Relaxed structures: P-3m1 ZrS2(0001) on I4/mmm Ca4Bi2O(001)

9 cells of ZrS2(0001) on 5 of Ca4Bi2O(001), with [1-100] along [1-10]; the film is strained by +4.8% and +0.9% in the plane and −1.6% along its normal. The learned potential PET-MAD placed the film on the substrate, for up to three pairs of terminations. DFT then relaxed up to 6 Å on each side of the interface, with the rest of the substrate held and the rest of the film rigid, and the same atoms of each slab alone.

The interface (30 Bi, 60 Ca, 15 O, 72 S and 36 Zr atoms), relaxed in r2SCAN+rVV10:
213
Lattice="4.7218 4.7218 0 -14.1655 9.4436 0 0 0 60.48" pbc="T T F"
Ca -4.724 4.722 7.91
Ca -0.003 4.722 7.91
Ca 4.719 4.722 7.91
Ca -9.446 9.444 7.91
Ca -4.724 9.444 7.91
Bi -2.367 2.361 8.054
Bi 2.355 2.361 8.054
Bi -7.089 7.083 8.054
Bi -2.367 7.083 8.054
Bi -7.088 11.805 8.054
Ca -0.001 2.36 10.437
O -4.723 4.72 10.372
Ca -2.363 4.721 10.435
O -0.001 4.72 10.372
Ca 2.358 4.721 10.435
O 4.721 4.72 10.372
Ca -9.444 7.082 10.437
Ca -4.722 7.082 10.437
Ca -0.001 7.082 10.437
Ca -11.807 9.443 10.435
O -9.445 9.442 10.372
Ca -7.085 9.443 10.435
O -4.723 9.442 10.372
Ca -2.363 9.443 10.435
Ca -9.444 11.803 10.437
Bi -2.361 2.361 12.755
Bi 2.361 2.361 12.755
Bi -7.083 7.083 12.755
Bi -2.361 7.083 12.755
Bi -7.083 11.805 12.755
Ca 0 0 13.126
Ca -4.722 4.722 13.126
Ca 0 4.722 13.126
Ca -9.444 9.444 13.126
Ca -4.722 9.444 13.126
Ca -2.361 2.361 15.984
Ca 2.361 2.361 15.984
Ca -7.083 7.083 15.984
Ca -2.361 7.083 15.984
Ca -7.083 11.805 15.984
Bi 0 0 16.355
Bi -4.722 4.722 16.355
Bi 0 4.722 16.355
Bi -9.444 9.444 16.355
Bi -4.722 9.444 16.355
O -2.361 2.361 18.671
Ca 0 2.361 18.671
O 2.361 2.361 18.671
Ca -7.083 4.722 18.671
Ca -2.361 4.722 18.671
Ca 2.361 4.722 18.671
Ca -9.444 7.083 18.671
O -7.083 7.083 18.671
Ca -4.722 7.083 18.671
O -2.361 7.083 18.671
Ca 0 7.083 18.671
Ca -11.805 9.444 18.671
Ca -7.083 9.444 18.671
Ca -9.444 11.805 18.671
O -7.083 11.805 18.671
Bi 0 0 20.988
Bi -4.722 4.722 20.988
Bi 0 4.722 20.988
Bi -9.444 9.444 20.988
Bi -4.722 9.444 20.988
Ca -2.361 2.361 21.359
Ca 2.361 2.361 21.359
Ca -7.083 7.083 21.359
Ca -2.361 7.083 21.359
Ca -7.083 11.805 21.359
Ca 0 0 24.217
Ca -4.722 4.722 24.217
Ca 0 4.722 24.217
Ca -9.444 9.444 24.217
Ca -4.722 9.444 24.217
Bi -2.361 2.361 24.588
Bi 2.361 2.361 24.588
Bi -7.083 7.083 24.588
Bi -2.361 7.083 24.588
Bi -7.083 11.805 24.588
O 0.001 0 26.591
O -4.719 4.723 26.603
O 0.003 4.724 26.594
O -9.441 9.447 26.594
O -4.721 9.446 26.602
Ca 0.002 2.36 26.918
Ca -7.083 4.722 26.907
Ca -2.353 4.726 26.916
Ca 2.362 4.722 26.896
Ca -9.44 7.09 26.916
Ca -4.721 7.082 26.905
Ca 0.005 7.086 26.903
Ca -11.804 9.446 26.919
Ca -7.079 9.449 26.903
Ca -9.442 11.806 26.896
Bi -2.342 2.37 29.221
Bi 2.354 2.353 29.216
Bi -7.079 7.083 29.22
Bi -2.36 7.087 29.221
Bi -7.071 11.824 29.222
Ca 4.625 4.624 30.188
Ca -4.729 4.707 30.152
Ca 0.097 4.799 30.207
Ca -4.744 9.43 30.152
Ca -9.356 9.545 30.21
S 1.127 1.168 32.525
S -1.432 3.84 32.491
S 2.211 4.84 32.474
S -7.776 5.351 32.509
S -4.133 6.427 32.507
S -0.407 7.518 32.474
S -10.361 8.051 32.49
S -6.686 9.073 32.47
S -9.362 11.697 32.468
Zr -3.035 2.248 33.947
Zr -7.229 11.174 33.939
Zr 0.634 3.29 33.982
Zr 4.299 4.333 34.005
Zr -5.67 4.864 33.998
Zr -1.99 5.923 33.95
Zr -8.28 7.498 33.952
Zr -4.62 8.538 33.998
Zr -10.91 10.118 33.978
S -0.938 1.742 35.348
S -3.522 4.367 35.333
S 0.144 5.442 35.322
S -12.458 8.546 35.345
S -8.759 9.633 35.318
S -5.117 10.684 35.331
S 2.738 2.778 35.367
S -6.19 6.982 35.359
S -2.5 8.012 35.358
S 1.211 1.254 38.319
S -1.413 3.878 38.319
S 2.26 4.927 38.319
S -7.708 5.451 38.319
S -4.036 6.501 38.319
S -0.363 7.55 38.319
S -10.332 8.075 38.319
S -6.659 9.124 38.319
S -9.282 11.747 38.319
Zr -2.976 2.316 39.715
Zr 0.696 3.365 39.715
Zr 4.369 4.415 39.715
Zr -5.599 4.939 39.715
Zr -1.927 5.989 39.715
Zr -8.223 7.563 39.715
Zr -4.55 8.612 39.715
Zr -10.846 10.186 39.715
Zr -7.173 11.235 39.715
S -0.87 1.802 41.11
S 2.802 2.851 41.11
S -3.494 4.425 41.11
S 0.179 5.474 41.11
S -6.117 7.048 41.11
S -2.444 8.097 41.11
S -12.412 8.622 41.11
S -8.74 9.671 41.11
S -5.068 10.721 41.11
S 1.211 1.254 44.085
S -1.413 3.878 44.085
S 2.26 4.927 44.085
S -7.708 5.451 44.085
S -4.036 6.501 44.085
S -0.363 7.55 44.085
S -10.332 8.075 44.085
S -6.659 9.124 44.085
S -9.282 11.747 44.085
Zr -2.976 2.316 45.481
Zr 0.696 3.365 45.481
Zr 4.369 4.415 45.481
Zr -5.599 4.939 45.481
Zr -1.927 5.989 45.481
Zr -8.223 7.563 45.481
Zr -4.55 8.612 45.481
Zr -10.846 10.186 45.481
Zr -7.173 11.235 45.481
S -0.87 1.802 46.876
S 2.802 2.851 46.876
S -3.494 4.425 46.876
S 0.179 5.474 46.876
S -6.117 7.048 46.876
S -2.444 8.097 46.876
S -12.412 8.622 46.876
S -8.74 9.671 46.876
S -5.068 10.721 46.876
S 1.245 1.296 49.811
S -1.378 3.919 49.811
S 2.295 4.968 49.811
S -7.674 5.493 49.811
S -4.001 6.542 49.811
S -0.329 7.592 49.811
S -10.297 8.116 49.811
S -6.624 9.166 49.811
S -9.248 11.789 49.811
Zr -2.945 2.349 51.2
Zr 0.728 3.399 51.2
Zr 4.4 4.448 51.2
Zr -5.568 4.973 51.2
Zr -1.895 6.022 51.2
Zr -8.191 7.596 51.2
Zr -4.519 8.645 51.2
Zr -10.814 10.219 51.2
Zr -7.142 11.268 51.2
S -0.837 1.841 52.591
S 2.836 2.89 52.591
S -3.46 4.464 52.591
S 0.212 5.513 52.591
S -6.083 7.087 52.591
S -2.411 8.136 52.591
S -12.379 8.661 52.591
S -8.707 9.71 52.591
S -5.034 10.76 52.591

The strained slab of P-3m1 ZrS2(0001) alone (72 S and 36 Zr atoms), relaxed in r2SCAN+rVV10:
108
Lattice="4.7218 4.7218 0 -14.1655 9.4436 0 0 0 33.6" pbc="T T F"
S 1.178 1.216 6.807
S -1.445 3.84 6.807
S 2.227 4.889 6.807
S -7.741 5.414 6.807
S -4.068 6.463 6.807
S -0.396 7.512 6.807
S -10.364 8.037 6.807
S -6.691 9.086 6.807
S -9.315 11.709 6.807
Zr -3.007 2.274 8.198
Zr 0.666 3.323 8.198
Zr 4.338 4.372 8.198
Zr -5.63 4.897 8.198
Zr -1.957 5.946 8.198
Zr -8.253 7.52 8.198
Zr -4.581 8.569 8.198
Zr -10.876 10.143 8.198
Zr -7.204 11.193 8.198
S -0.899 1.764 9.589
S 2.774 2.813 9.589
S -3.522 4.387 9.589
S 0.15 5.436 9.589
S -6.145 7.01 9.589
S -2.473 8.059 9.589
S -12.441 8.584 9.589
S -8.769 9.633 9.589
S -5.096 10.683 9.589
S 1.21 1.258 12.522
S -1.413 3.881 12.522
S 2.259 4.93 12.522
S -7.709 5.455 12.522
S -4.037 6.504 12.522
S -0.364 7.554 12.522
S -10.332 8.078 12.522
S -6.66 9.127 12.522
S -9.283 11.751 12.522
Zr -2.977 2.32 13.918
Zr 0.696 3.369 13.918
Zr 4.368 4.418 13.918
Zr -5.6 4.943 13.918
Zr -1.928 5.992 13.918
Zr -8.223 7.566 13.918
Zr -4.551 8.615 13.918
Zr -10.847 10.189 13.918
Zr -7.174 11.239 13.918
S -0.871 1.805 15.312
S 2.801 2.854 15.312
S -3.494 4.428 15.312
S 0.178 5.478 15.312
S -6.118 7.052 15.312
S -2.445 8.101 15.312
S -12.413 8.626 15.312
S -8.741 9.675 15.312
S -5.068 10.724 15.312
S 1.21 1.258 18.288
S -1.413 3.881 18.288
S 2.259 4.93 18.288
S -7.709 5.455 18.288
S -4.037 6.504 18.288
S -0.364 7.554 18.288
S -10.332 8.078 18.288
S -6.66 9.127 18.288
S -9.283 11.751 18.288
Zr -2.977 2.32 19.683
Zr 0.696 3.369 19.683
Zr 4.368 4.418 19.683
Zr -5.6 4.943 19.683
Zr -1.928 5.992 19.683
Zr -8.223 7.566 19.683
Zr -4.551 8.615 19.683
Zr -10.847 10.189 19.683
Zr -7.174 11.239 19.683
S -0.871 1.805 21.078
S 2.801 2.854 21.078
S -3.494 4.428 21.078
S 0.178 5.478 21.078
S -6.118 7.052 21.078
S -2.445 8.101 21.078
S -12.413 8.626 21.078
S -8.741 9.675 21.078
S -5.068 10.724 21.078
S 1.244 1.299 24.013
S -1.379 3.923 24.013
S 2.294 4.972 24.013
S -7.675 5.497 24.013
S -4.002 6.546 24.013
S -0.329 7.595 24.013
S -10.298 8.12 24.013
S -6.625 9.169 24.013
S -9.248 11.792 24.013
Zr -2.946 2.353 25.402
Zr 0.727 3.402 25.402
Zr 4.399 4.452 25.402
Zr -5.569 4.976 25.402
Zr -1.896 6.025 25.402
Zr -8.192 7.599 25.402
Zr -4.52 8.649 25.402
Zr -10.815 10.223 25.402
Zr -7.143 11.272 25.402
S -0.838 1.844 26.793
S 2.835 2.893 26.793
S -3.461 4.467 26.793
S 0.211 5.517 26.793
S -6.084 7.091 26.793
S -2.412 8.14 26.793
S -12.38 8.664 26.793
S -8.708 9.714 26.793
S -5.035 10.763 26.793
